Relaxed structures from a DFT study of SiI2OCH3 adsorbed on Si-terminated TaSi2(10-12)

They can include metastable forms and reference structures, such as a clean host or a free molecule. Learned potentials proposed many of the starting structures, and made any amorphous part.

A slab (CH3I2OSi61Ta27), relaxed in rev-vdW-DF2 with the first 45 atoms held:
95
Lattice="14.3049 0 0 -4.6427 10.6756 0 0 0 25" pbc="T T F"
Si 10.787 1.638 6
Si 6.519 2.264 6.038
Si -0.298 5.197 6
Si 9.74 5.822 6.038
Si 2.923 8.755 6
Si -1.344 9.381 6.038
Si 13.721 0.529 6.488
Si 2.636 4.087 6.488
Si 5.857 7.646 6.488
Ta 8.317 0.564 6.88
Si 4.068 1.101 6.86
Ta 11.538 4.123 6.88
Si 7.289 4.66 6.86
Ta 0.454 7.681 6.88
Si 10.509 8.218 6.86
Ta 0.257 3.004 7.31
Ta 3.478 6.563 7.31
Ta 6.698 10.121 7.31
Ta 1.67 0.107 7.74
Ta 4.891 3.665 7.74
Ta 8.112 7.224 7.74
Si 9.069 3.049 7.759
Si -2.015 6.607 7.759
Si 1.205 10.166 7.759
Si 12.182 1.921 8.132
Si 1.098 5.48 8.132
Si 4.319 9.038 8.132
Si 6.761 2.045 8.581
Si 2.493 2.671 8.62
Si 9.981 5.604 8.581
Si 5.714 6.229 8.62
Si -1.103 9.162 8.581
Si 8.935 9.788 8.62
Si 9.695 0.936 9.069
Si -1.389 4.494 9.069
Si 1.831 8.053 9.069
Si 0.042 1.508 9.442
Si 3.263 5.067 9.442
Si 6.483 8.625 9.442
Ta 4.291 0.971 9.461
Ta 7.512 4.53 9.461
Ta 10.733 8.088 9.461
Ta 10.536 3.411 9.891
Ta -0.548 6.97 9.891
Ta 2.672 10.528 9.891
Ta 11.951 0.511 10.298
Si 5.076 3.455 10.341
Ta 0.856 4.077 10.292
Si 8.263 7.001 10.311
Ta 4.091 7.622 10.305
Si -2.826 10.55 10.311
Si 8.167 2.344 10.725
Si 11.394 5.886 10.686
Si 0.318 9.448 10.704
Si 2.678 2.438 11.169
Si 12.782 3.078 11.164
Si 1.691 6.636 11.177
Si 4.923 10.183 11.156
Si 5.933 5.992 11.279
Si 9.146 9.573 11.259
Si 5.634 1.39 11.732
Si 8.851 4.926 11.707
Si -2.221 8.473 11.718
Ta 0.283 1.404 12.024
Ta 3.486 4.952 12.024
Ta 6.733 8.517 12.028
Si 10.422 1.9 12.192
Si -0.682 5.477 12.203
Si 2.556 9.011 12.203
Ta 3.313 0.231 12.382
Ta 9.763 7.345 12.389
Ta 6.537 3.789 12.536
Ta 11.145 4.477 12.818
Ta 0.043 8.006 12.833
Si 12.219 0.269 12.94
Ta 7.918 0.908 12.866
Si 1.136 3.799 12.928
Si 4.346 7.347 12.953
Si 3.92 2.668 13.211
Si -3.716 9.776 13.249
Si 7.391 6.248 13.267
Si 12.787 2.664 13.569
Si 8.969 3.322 13.589
Si 1.632 6.156 13.586
Si -2.222 6.868 13.619
Si 4.907 9.734 13.553
Si 0.965 10.358 13.552
O 6.114 3.177 14.807
Si 7.111 1.793 15.143
H 4.719 4.592 15.368
C 5.6 4.098 15.8
H 6.375 4.845 16.028
I 5.627 0.438 16.745
H 5.319 3.538 16.703
I 8.811 2.744 16.816

A slab (CH3I2OSi61Ta27), relaxed in rev-vdW-DF2 with the first 45 atoms held:
95
Lattice="14.3049 0 0 -4.6427 10.6756 0 0 0 25" pbc="T T F"
Si 10.787 1.638 6
Si 6.519 2.264 6.038
Si -0.298 5.197 6
Si 9.74 5.822 6.038
Si 2.923 8.755 6
Si -1.344 9.381 6.038
Si 13.721 0.529 6.488
Si 2.636 4.087 6.488
Si 5.857 7.646 6.488
Ta 8.317 0.564 6.88
Si 4.068 1.101 6.86
Ta 11.538 4.123 6.88
Si 7.289 4.66 6.86
Ta 0.454 7.681 6.88
Si 10.509 8.218 6.86
Ta 0.257 3.004 7.31
Ta 3.478 6.563 7.31
Ta 6.698 10.121 7.31
Ta 1.67 0.107 7.74
Ta 4.891 3.665 7.74
Ta 8.112 7.224 7.74
Si 9.069 3.049 7.759
Si -2.015 6.607 7.759
Si 1.205 10.166 7.759
Si 12.182 1.921 8.132
Si 1.098 5.48 8.132
Si 4.319 9.038 8.132
Si 6.761 2.045 8.581
Si 2.493 2.671 8.62
Si 9.981 5.604 8.581
Si 5.714 6.229 8.62
Si -1.103 9.162 8.581
Si 8.935 9.788 8.62
Si 9.695 0.936 9.069
Si -1.389 4.494 9.069
Si 1.831 8.053 9.069
Si 0.042 1.508 9.442
Si 3.263 5.067 9.442
Si 6.483 8.625 9.442
Ta 4.291 0.971 9.461
Ta 7.512 4.53 9.461
Ta 10.733 8.088 9.461
Ta 10.536 3.411 9.891
Ta -0.548 6.97 9.891
Ta 2.672 10.528 9.891
Ta 11.953 0.505 10.306
Si 5.039 3.436 10.311
Ta 0.865 4.07 10.299
Si 8.291 7.004 10.335
Ta 4.077 7.635 10.295
Si -2.819 10.553 10.311
Si 8.184 2.329 10.701
Si 11.388 5.902 10.707
Si 0.306 9.443 10.694
Si 12.785 3.066 11.148
Si 5.902 5.999 11.187
Si 1.695 6.637 11.165
Si 4.909 10.192 11.176
Si 2.703 2.459 11.262
Si 9.142 9.554 11.258
Si 5.642 1.356 11.71
Si -2.224 8.472 11.724
Si 8.863 4.942 11.762
Ta 0.293 1.399 12.02
Ta 3.505 4.963 12.021
Ta 6.707 8.516 12.014
Si 10.399 1.9 12.205
Si -0.666 5.468 12.186
Si 2.529 9.026 12.203
Ta 3.318 0.229 12.389
Ta 6.53 3.79 12.387
Ta 9.745 7.356 12.493
Ta 7.899 0.88 12.815
Ta 11.171 4.454 12.833
Ta 0.048 8.023 12.836
Si 1.129 3.819 12.939
Si 4.354 7.353 12.934
Si 12.19 0.218 12.963
Si 4.161 2.66 13.245
Si 7.201 6.236 13.22
Si -3.706 9.826 13.226
Si 12.757 2.574 13.531
Si 8.809 3.219 13.597
Si 1.684 6.202 13.566
Si -2.15 6.841 13.608
Si 4.847 9.71 13.582
Si 0.999 10.431 13.618
Si 10.475 4.727 15.255
O 9.05 3.65 15.409
I 9.28 7.04 15.625
H 7.466 2.589 16.207
C 8.067 3.468 16.471
H 7.437 4.366 16.528
H 8.614 3.305 17.408
I 11.654 4.325 17.42

A slab (CH3I2OSi61Ta27), relaxed in rev-vdW-DF2 with the first 45 atoms held:
95
Lattice="14.3049 0 0 -4.6427 10.6756 0 0 0 25" pbc="T T F"
Si 10.787 1.638 6
Si 6.519 2.264 6.038
Si -0.298 5.197 6
Si 9.74 5.822 6.038
Si 2.923 8.755 6
Si -1.344 9.381 6.038
Si 13.721 0.529 6.488
Si 2.636 4.087 6.488
Si 5.857 7.646 6.488
Ta 8.317 0.564 6.88
Si 4.068 1.101 6.86
Ta 11.538 4.123 6.88
Si 7.289 4.66 6.86
Ta 0.454 7.681 6.88
Si 10.509 8.218 6.86
Ta 0.257 3.004 7.31
Ta 3.478 6.563 7.31
Ta 6.698 10.121 7.31
Ta 1.67 0.107 7.74
Ta 4.891 3.665 7.74
Ta 8.112 7.224 7.74
Si 9.069 3.049 7.759
Si -2.015 6.607 7.759
Si 1.205 10.166 7.759
Si 12.182 1.921 8.132
Si 1.098 5.48 8.132
Si 4.319 9.038 8.132
Si 6.761 2.045 8.581
Si 2.493 2.671 8.62
Si 9.981 5.604 8.581
Si 5.714 6.229 8.62
Si -1.103 9.162 8.581
Si 8.935 9.788 8.62
Si 9.695 0.936 9.069
Si -1.389 4.494 9.069
Si 1.831 8.053 9.069
Si 0.042 1.508 9.442
Si 3.263 5.067 9.442
Si 6.483 8.625 9.442
Ta 4.291 0.971 9.461
Ta 7.512 4.53 9.461
Ta 10.733 8.088 9.461
Ta 10.536 3.411 9.891
Ta -0.548 6.97 9.891
Ta 2.672 10.528 9.891
Ta 11.951 0.515 10.304
Si 5.043 3.443 10.31
Ta 0.863 4.073 10.3
Si 8.271 7.006 10.311
Ta 4.088 7.644 10.31
Si -2.82 10.558 10.315
Si 8.182 2.337 10.697
Si 11.399 5.883 10.696
Si 0.312 9.443 10.699
Si 4.935 10.229 11.125
Si 12.776 3.083 11.175
Si 1.692 6.636 11.176
Si 2.7 2.457 11.255
Si 5.924 6.019 11.252
Si 9.144 9.579 11.264
Si 5.659 1.368 11.713
Si 8.877 4.931 11.691
Si -2.213 8.479 11.718
Ta 0.282 1.407 12.031
Ta 3.505 4.955 12.024
Ta 6.725 8.524 12.024
Si 10.406 1.927 12.228
Si -0.683 5.484 12.209
Si 2.534 9.018 12.21
Ta 3.328 0.234 12.388
Ta 6.546 3.8 12.378
Ta 9.769 7.351 12.386
Ta 11.131 4.482 12.842
Ta 0.052 8.024 12.844
Si 12.197 0.271 12.948
Ta 7.939 0.915 12.872
Si 1.128 3.808 12.942
Si 4.339 7.319 12.93
Si 4.151 2.658 13.238
Si 7.39 6.22 13.236
Si -3.713 9.782 13.246
Si 4.868 9.619 13.523
Si 12.767 2.658 13.579
Si 8.855 3.347 13.607
Si 1.651 6.172 13.58
Si -2.22 6.874 13.624
Si 0.991 10.419 13.582
O 4.806 9.696 15.327
Si 8.508 0.599 15.386
H 5.631 7.9 15.938
C 5.519 8.918 16.332
H 6.498 9.381 16.509
I 10.214 1.942 16.679
H 4.909 8.919 17.243
I 2.177 10.674 17.154

A slab (CH3I2OSi61Ta27), relaxed in rev-vdW-DF2 with the first 45 atoms held:
95
Lattice="14.3049 0 0 -4.6427 10.6756 0 0 0 25" pbc="T T F"
Si 10.787 1.638 6
Si 6.519 2.264 6.038
Si -0.298 5.197 6
Si 9.74 5.822 6.038
Si 2.923 8.755 6
Si -1.344 9.381 6.038
Si 13.721 0.529 6.488
Si 2.636 4.087 6.488
Si 5.857 7.646 6.488
Ta 8.317 0.564 6.88
Si 4.068 1.101 6.86
Ta 11.538 4.123 6.88
Si 7.289 4.66 6.86
Ta 0.454 7.681 6.88
Si 10.509 8.218 6.86
Ta 0.257 3.004 7.31
Ta 3.478 6.563 7.31
Ta 6.698 10.121 7.31
Ta 1.67 0.107 7.74
Ta 4.891 3.665 7.74
Ta 8.112 7.224 7.74
Si 9.069 3.049 7.759
Si -2.015 6.607 7.759
Si 1.205 10.166 7.759
Si 12.182 1.921 8.132
Si 1.098 5.48 8.132
Si 4.319 9.038 8.132
Si 6.761 2.045 8.581
Si 2.493 2.671 8.62
Si 9.981 5.604 8.581
Si 5.714 6.229 8.62
Si -1.103 9.162 8.581
Si 8.935 9.788 8.62
Si 9.695 0.936 9.069
Si -1.389 4.494 9.069
Si 1.831 8.053 9.069
Si 0.042 1.508 9.442
Si 3.263 5.067 9.442
Si 6.483 8.625 9.442
Ta 4.291 0.971 9.461
Ta 7.512 4.53 9.461
Ta 10.733 8.088 9.461
Ta 10.536 3.411 9.891
Ta -0.548 6.97 9.891
Ta 2.672 10.528 9.891
Ta 11.95 0.519 10.292
Si 5.049 3.447 10.311
Ta 0.864 4.073 10.298
Si 8.262 6.998 10.322
Ta 4.085 7.637 10.303
Si -2.807 10.565 10.317
Si 8.179 2.323 10.695
Si 11.404 5.88 10.695
Si 0.32 9.438 10.695
Si 12.769 3.084 11.165
Si 5.914 6.009 11.239
Si 1.694 6.648 11.175
Si 4.908 10.205 11.177
Si 2.709 2.462 11.252
Si 9.099 9.56 11.288
Si 5.657 1.368 11.711
Si 8.873 4.908 11.707
Si -2.203 8.447 11.72
Ta 0.28 1.433 12.002
Ta 3.507 4.969 12.024
Ta 6.709 8.529 12.023
Si 10.396 1.924 12.21
Si -0.665 5.472 12.195
Si 2.545 9.043 12.208
Ta 3.346 0.234 12.377
Ta 6.548 3.788 12.388
Ta 9.774 7.318 12.43
Ta 7.915 0.92 12.845
Ta 11.134 4.467 12.837
Ta 0.05 8.034 12.847
Si 12.18 0.272 12.929
Si 1.133 3.831 12.94
Si 4.35 7.394 12.947
Si 4.146 2.668 13.244
Si 7.362 6.215 13.235
Si -3.652 9.893 13.188
Si 12.794 2.667 13.573
Si 8.869 3.312 13.625
Si 1.685 6.206 13.579
Si -2.175 6.829 13.623
Si 4.909 9.772 13.592
Si 1.012 10.434 13.614
Si 9.487 7.956 14.939
O -4.037 9.602 14.954
H 1.458 0.674 15.667
C -3.886 10.584 16.024
I 7.294 8.546 16.134
H 14.078 0.344 16.242
I 10.726 6.867 16.862
H -3.484 10.06 16.9

A slab (CH3I2OSi61Ta27), relaxed in rev-vdW-DF2 with the first 45 atoms held:
95
Lattice="14.3049 0 0 -4.6427 10.6756 0 0 0 25" pbc="T T F"
Si 10.787 1.638 6
Si 6.519 2.264 6.038
Si -0.298 5.197 6
Si 9.74 5.822 6.038
Si 2.923 8.755 6
Si -1.344 9.381 6.038
Si 13.721 0.529 6.488
Si 2.636 4.087 6.488
Si 5.857 7.646 6.488
Ta 8.317 0.564 6.88
Si 4.068 1.101 6.86
Ta 11.538 4.123 6.88
Si 7.289 4.66 6.86
Ta 0.454 7.681 6.88
Si 10.509 8.218 6.86
Ta 0.257 3.004 7.31
Ta 3.478 6.563 7.31
Ta 6.698 10.121 7.31
Ta 1.67 0.107 7.74
Ta 4.891 3.665 7.74
Ta 8.112 7.224 7.74
Si 9.069 3.049 7.759
Si -2.015 6.607 7.759
Si 1.205 10.166 7.759
Si 12.182 1.921 8.132
Si 1.098 5.48 8.132
Si 4.319 9.038 8.132
Si 6.761 2.045 8.581
Si 2.493 2.671 8.62
Si 9.981 5.604 8.581
Si 5.714 6.229 8.62
Si -1.103 9.162 8.581
Si 8.935 9.788 8.62
Si 9.695 0.936 9.069
Si -1.389 4.494 9.069
Si 1.831 8.053 9.069
Si 0.042 1.508 9.442
Si 3.263 5.067 9.442
Si 6.483 8.625 9.442
Ta 4.291 0.971 9.461
Ta 7.512 4.53 9.461
Ta 10.733 8.088 9.461
Ta 10.536 3.411 9.891
Ta -0.548 6.97 9.891
Ta 2.672 10.528 9.891
Ta 11.952 0.509 10.299
Si 5.079 3.454 10.344
Ta 0.855 4.079 10.295
Si 8.266 6.998 10.314
Ta 4.091 7.629 10.309
Si -2.825 10.552 10.313
Si 8.175 2.338 10.721
Si 11.397 5.883 10.685
Si 0.313 9.443 10.7
Si 2.668 2.434 11.169
Si 12.778 3.082 11.171
Si 1.685 6.642 11.175
Si 4.922 10.196 11.162
Si 5.924 5.994 11.273
Si 9.149 9.575 11.263
Si 5.648 1.378 11.741
Si 8.864 4.928 11.693
Si -2.217 8.477 11.723
Ta 0.281 1.409 12.023
Ta 3.479 4.959 12.015
Ta 6.734 8.518 12.024
Si 10.417 1.911 12.196
Si -0.682 5.481 12.207
Si 2.537 9.012 12.191
Ta 3.315 0.238 12.393
Ta 9.769 7.348 12.394
Ta 6.554 3.795 12.52
Ta 11.137 4.485 12.82
Ta 0.048 8.019 12.844
Si 12.215 0.273 12.942
Ta 7.927 0.886 12.857
Si 1.119 3.807 12.934
Si 4.338 7.326 12.963
Si 3.985 2.685 13.185
Si 7.408 6.255 13.243
Si -3.712 9.782 13.252
Si 4.877 9.675 13.538
Si 12.773 2.661 13.577
Si 1.644 6.169 13.58
Si -2.215 6.862 13.619
Si 0.975 10.367 13.562
Si 8.969 3.294 13.655
Si 7.759 1.513 15.311
O 9.025 2.712 15.55
I 5.831 3.35 15.548
H 10.278 4.113 16.383
C 9.382 3.551 16.677
H 8.555 4.239 16.904
I 7.717 0.229 17.447
H 9.593 2.901 17.534
